Relaxed point defects in AgSbBa2 (Fm-3m)

Each is one defect in a periodic cell, named by the atoms that it adds and removes. Nearby atoms may have rearranged, and its site needn't be the most stable one. Unless it was free, the lattice is the bulk crystal's, which may come from another functional.

One Ag vacancy (Ag15Ba32Sb16, net moment 1 μB), relaxed in r2SCAN+rVV10:
63
Lattice="-8.2588 8.2588 -8.2588 8.2588 8.2588 -8.2588 8.2588 -8.2588 -8.2588" pbc="T T T"
Ba 6.198 6.198 -18.584
Ag 4.134 4.134 -16.518
Sb 8.259 4.129 -16.518
Sb 4.129 8.259 -16.518
Ba 6.192 2.06 -14.457
Ba 10.326 2.06 -14.457
Ba 2.06 6.192 -14.457
Ba 6.198 6.198 -14.451
Ba 2.06 10.326 -14.457
Ba 2.085 2.085 -14.433
Sb 0 0 -12.425
Ag 4.134 0 -12.383
Sb 8.259 0 -12.388
Ag 12.383 0 -12.383
Ag 0 4.134 -12.383
Sb 4.129 4.129 -12.388
Ag 8.259 4.124 -12.393
Sb 0 8.259 -12.388
Ag 4.124 8.259 -12.393
Ag 0 12.383 -12.383
Ba 2.06 -2.06 -10.326
Ba 6.198 -2.067 -10.319
Ba 10.319 -2.067 -10.319
Ba -2.06 2.06 -10.326
Ba 2.06 2.06 -10.326
Ba 6.198 2.067 -10.319
Ba 10.319 2.067 -10.319
Ba -2.067 6.198 -10.319
Ba 2.067 6.198 -10.319
Ba 6.174 6.174 -10.344
Ba -2.067 10.319 -10.319
Ba 2.067 10.319 -10.319
Sb 8.259 -4.166 -8.259
Ag 4.124 -4.124 -8.259
Ag 0 0 -8.259
Sb 4.129 0 -8.259
Ag 8.259 0 -8.259
Ag -4.124 4.124 -8.259
Sb 0 4.129 -8.259
Ag 4.124 4.124 -8.259
Sb 8.259 4.166 -8.259
Sb -4.166 8.259 -8.259
Ag 0 8.259 -8.259
Sb 4.166 8.259 -8.259
Ba 6.174 -6.174 -6.174
Ba 2.06 -2.06 -6.192
Ba 6.198 -2.067 -6.198
Ba -2.06 2.06 -6.192
Ba 2.06 2.06 -6.192
Ba 6.198 2.067 -6.198
Ba -6.174 6.174 -6.174
Ba -2.067 6.198 -6.198
Ba 2.067 6.198 -6.198
Ba 6.174 6.174 -6.174
Sb 4.129 -4.129 -4.129
Sb 0 0 -4.093
Ag 4.134 0 -4.134
Sb -4.129 4.129 -4.129
Ag 0 4.134 -4.134
Sb 4.129 4.129 -4.129
Ba 2.085 -2.085 -2.085
Ba -2.085 2.085 -2.085
Ba 2.085 2.085 -2.085
